Relaxed surfaces of Sr6NbO8 (Fm-3m)

Miller indices refer to the conventional cell with roughly a = 10.2 Å. A slab's termination, or an adsorbate's site, needn't be the most stable one. Unless it was free, the lattice is the bulk crystal's, which may come from another functional.

A (100) slab (4 Nb, 32 O and 24 Sr atoms, net moment 0.1 μB), relaxed in r2SCAN with the first 30 atoms held:
60
Lattice="7.1313 0 0 -0.0607 7.131 0 0 0 33.504" pbc="T T F"
O 0 0 12.764
O 3.566 0 13.144
Sr 1.768 1.783 13.144
Sr 5.333 1.783 13.144
O -0.03 3.566 13.144
Sr 1.737 5.348 13.144
Sr 5.303 5.348 13.144
O 3.535 3.566 13.524
Sr 3.566 0 15.676
O 2.105 2.123 15.676
O 5.064 2.05 15.676
Sr -0.03 3.566 15.676
Nb 3.535 3.566 15.676
O 4.966 5.008 15.676
O 2.007 5.081 15.676
O 3.535 3.566 17.828
O 3.566 0 18.208
Sr 1.768 1.783 18.208
Sr 5.333 1.783 18.208
O -0.03 3.566 18.208
Sr 1.737 5.348 18.208
Sr 5.303 5.348 18.208
O 0 0 18.588
Nb 0 0 20.74
Sr 3.566 0 20.74
O 1.43 1.442 20.74
O 5.603 1.515 20.74
Sr -0.03 3.566 20.74
O 1.468 5.616 20.74
O 5.64 5.689 20.74
Sr 1.806 1.821 8.01
Sr 5.293 1.822 7.995
O 3.535 3.566 8.046
Sr 1.777 5.309 7.995
Sr 5.265 5.31 8.01
O 3.566 0 8.225
O -0.03 3.566 8.225
O 0 0 8.634
Nb 0 0 10.594
Sr 3.566 0 10.596
O 1.424 1.436 10.649
O 5.696 1.423 10.637
Sr -0.03 3.566 10.596
O 1.375 5.708 10.637
O 5.647 5.695 10.649
O 0 0 22.903
Sr 5.38 1.736 23.25
Sr 1.69 5.395 23.25
Sr 1.719 1.734 23.287
Sr 5.351 5.397 23.287
O 3.566 0 23.356
O -0.03 3.566 23.356
O 3.535 3.566 23.565
Nb 3.535 3.566 25.468
O 2.151 2.169 25.707
O 4.927 2.186 25.712
O 2.144 4.945 25.712
O 4.92 4.962 25.707
Sr 3.566 0 26.033
Sr -0.03 3.566 26.033

A (110) slab (4 Nb, 32 O and 24 Sr atoms), relaxed in r2SCAN with the first 22 atoms held:
60
Lattice="7.1313 0 0 0 10.1281 0 0 0 29.6621" pbc="T T F"
Sr 7.04 0 13.048
O 7.04 2.532 13.048
O 3.475 2.912 13.048
Nb 3.475 5.064 13.048
Sr 7.04 5.064 13.048
O 3.475 7.216 13.048
O 7.04 7.596 13.048
O 4.905 5.064 14.491
O 1.946 5.064 14.564
Sr 1.677 2.532 14.831
Sr 5.242 2.532 14.831
Sr 1.677 7.596 14.831
Sr 5.242 7.596 14.831
O 1.407 0 15.098
O 5.58 0 15.171
Sr 3.444 0 16.614
Nb 7.01 0 16.614
O 7.01 2.152 16.614
O 3.444 2.532 16.614
Sr 3.444 5.064 16.614
O 3.444 7.596 16.614
O 7.01 7.976 16.614
Sr 1.244 2.562 7.827
Sr 5.695 7.559 7.829
O 1.296 0.221 8.172
O 5.643 9.901 8.173
Sr 3.47 10.125 9.216
Sr 3.455 5.066 9.412
O 3.178 2.618 9.455
O 3.759 7.51 9.457
Nb 7.036 10.126 9.459
O 7.054 2.001 9.676
O 7.019 8.123 9.678
O 5.521 0.066 11.017
O 1.415 10.06 11.016
Sr 5.194 2.507 11.06
Sr 1.745 7.621 11.071
Sr 1.706 2.403 11.308
Sr 5.237 7.724 11.304
O 2.055 5.068 11.696
O 4.854 5.061 11.683
O 1.299 0.004 17.966
O 5.63 10.125 17.979
Sr 5.248 2.66 18.358
Sr 1.648 7.468 18.354
Sr 1.609 2.557 18.591
O 1.939 4.996 18.646
O 4.965 5.131 18.645
Sr 5.291 7.571 18.602
O 3.466 3.059 19.984
O 3.432 7.065 19.986
Sr 7.03 0.002 20.25
O 6.726 2.446 20.205
Nb 3.449 5.062 20.203
O 0.176 7.682 20.207
Sr 7.016 5.061 20.446
O 4.842 4.837 21.489
O 2.058 5.285 21.49
Sr 4.79 2.495 21.833
Sr 2.11 7.626 21.835

A (111) slab (4 Nb, 32 O and 24 Sr atoms), relaxed in r2SCAN with the first 22 atoms held:
60
Lattice="7.1313 0 0 0.0607 12.3867 0 0 0 27.0616" pbc="T T F"
O 1.37 3.346 11.795
O 4.966 9.539 11.795
O 5.542 3.304 11.854
O 7.071 5.936 11.854
O 2.007 9.497 11.854
O 3.535 12.129 11.854
O 7.04 0.053 12.073
O 3.505 6.246 12.073
Sr 7.04 2.123 13.531
Sr 1.707 5.22 13.531
Sr 5.273 5.22 13.531
Sr 3.505 8.317 13.531
Sr 1.737 11.413 13.531
Sr 5.303 11.413 13.531
O 7.04 4.194 14.988
O 3.505 10.387 14.988
O 1.407 0.943 15.207
O 3.475 4.504 15.207
O 5.003 7.136 15.207
O 7.071 10.698 15.207
O 5.58 0.901 15.267
O 2.044 7.094 15.267
Sr 5.259 3.078 7.843
Sr 0.036 6.208 7.79
Sr 4.994 9.364 7.849
O 6.816 8.216 9.084
O 3.682 2.251 9.285
O 5.63 5.005 9.448
O 6.945 2.556 9.53
O 4.961 11.125 9.506
O 1.274 5.125 9.571
O 3.528 8.722 9.569
O 2.047 11.218 9.653
Sr 1.756 1.149 10.278
Sr 3.42 4.222 10.539
Sr 5.223 1.039 10.631
Nb 7.046 4.169 10.638
Sr 1.696 7.393 10.555
Nb 3.473 10.432 10.616
Sr 7.101 10.353 10.552
Sr 5.27 7.291 10.684
Sr 1.698 3.149 16.373
Nb 3.523 6.277 16.421
Sr 1.715 9.405 16.438
Nb 7.006 0.006 16.452
Sr 3.507 0.087 16.504
Sr 5.257 3.045 16.503
Sr 7.021 6.219 16.529
Sr 5.384 9.295 16.773
O 5.666 11.61 17.44
O 7.096 1.718 17.491
O 4.893 5.304 17.47
O 3.451 7.889 17.531
O 1.454 11.699 17.536
O 2.125 5.45 17.631
O 0.171 8.191 17.776
O 3.248 2.223 17.971
Sr 1.431 1.075 19.207
Sr 1.754 7.373 19.219
Sr 3.634 4.229 19.262

A (311) slab (8 Nb, 64 O and 48 Sr atoms, net moment 1 μB), relaxed in r2SCAN with the first 52 atoms held:
120
Lattice="12.3869 0 0 -4.1408 13.7117 0 0 0 28.9325" pbc="T T F"
O 9.196 0.626 12.021
O 8.006 4.568 12.021
O 7.126 7.482 12.021
O 5.935 11.424 12.021
O 2.123 4.381 12.135
O 0.052 11.237 12.135
O 2.964 0.895 12.569
O 0.893 7.751 12.569
Sr 4.193 3.136 12.893
Sr 3.158 6.564 12.893
Sr 9.351 6.564 12.893
Sr 2.123 9.992 12.893
Sr 1.087 13.42 12.893
Sr 7.281 13.42 12.893
O 5.422 5.378 13.217
O 3.352 12.234 13.217
O 6.263 1.891 13.651
O 4.193 8.747 13.651
O 0.38 1.705 13.765
O -0.81 5.647 13.765
O -1.69 8.56 13.765
O -2.88 12.502 13.765
Nb 2.14 0.646 14.409
Sr 8.334 0.646 14.409
Sr 1.105 4.074 14.409
Sr 7.298 4.074 14.409
Nb 0.07 7.502 14.409
Sr 6.263 7.502 14.409
Sr -0.965 10.93 14.409
Sr 5.228 10.93 14.409
O 3.02 2.502 15.054
O 1.83 6.444 15.054
O 0.95 9.357 15.054
O -0.241 13.3 15.054
O 8.334 6.257 15.168
O 6.263 13.113 15.168
O 9.175 2.77 15.602
O 7.104 9.626 15.602
Sr 5.246 1.584 15.926
Sr 11.439 1.584 15.926
Sr 10.404 5.012 15.926
Sr 3.175 8.44 15.926
Sr 9.369 8.44 15.926
Sr 8.334 11.868 15.926
O 1.317 0.398 16.25
O -0.754 7.253 16.25
O 0.087 3.767 16.684
O -1.983 10.623 16.684
O 7.471 0.666 16.798
O 6.591 3.58 16.797
O 5.401 7.522 16.798
O 4.521 10.436 16.797
O -2.43 8.946 7.835
O -3.286 11.766 7.831
O -0.455 2.067 7.929
O -1.301 4.888 7.932
Sr 1.405 0.417 8.27
Sr -0.659 7.289 8.272
Nb -2.007 10.616 8.612
Nb 0.029 3.749 8.656
O 1.829 2.845 9.108
O 1.04 5.485 9.108
O -0.21 9.711 9.124
O -1.024 12.378 9.124
O 6.472 9.433 9.305
Sr 8.206 8.072 9.479
Sr 7.159 11.529 9.479
Sr 10.407 1.168 9.711
Sr 3.322 4.721 9.684
Sr 9.318 4.789 9.71
O 7.194 5.856 9.674
Sr 1.232 11.616 9.7
O 5.094 12.816 9.673
O -2.843 10.363 10.284
O -0.794 3.501 10.35
O 0.155 0.095 10.536
O -1.884 6.864 10.536
O 5.413 3.881 10.878
O 4.584 6.556 10.855
O 3.312 10.787 10.858
O 2.522 13.48 10.882
Sr 5.179 9.047 11.099
Sr 7.22 2.179 11.23
Nb 6.266 5.659 11.309
Nb 4.209 12.467 11.308
Sr 1.137 2.193 11.394
Sr 0.095 5.658 11.392
Sr -0.983 9.048 11.375
Sr -2.027 12.488 11.376
Sr 2.233 2.536 17.446
Nb 8.257 2.495 17.427
Sr 1.222 5.977 17.442
Sr 7.254 5.961 17.446
Sr 0.16 9.424 17.429
Nb 6.211 9.357 17.443
Sr 5.201 12.76 17.449
Sr -0.887 12.808 17.455
O 7.836 8.378 18.047
O 6.997 11.08 18.035
O 4.276 1.295 18.097
O 9.901 1.538 18.075
O 9.089 4.205 18.078
O 2.195 8.148 18.106
O 3.141 4.688 18.244
O 1.086 11.54 18.229
Sr 11.273 3.428 18.974
Sr 5.091 3.466 18.957
Sr 4.11 6.822 19.006
Sr 3.054 10.305 18.987
Sr 2.014 13.64 18.959
O 7.418 2.235 19.233
O 5.328 9.085 19.203
Sr 9.129 10.338 19.151
O 6.281 5.585 19.617
O 4.188 12.541 19.628
Sr 9.131 0.876 20.495
Sr 8.05 4.309 20.527
Sr 7.083 7.818 20.61
Sr 6.013 11.085 20.68
O 7.879 9.881 20.936
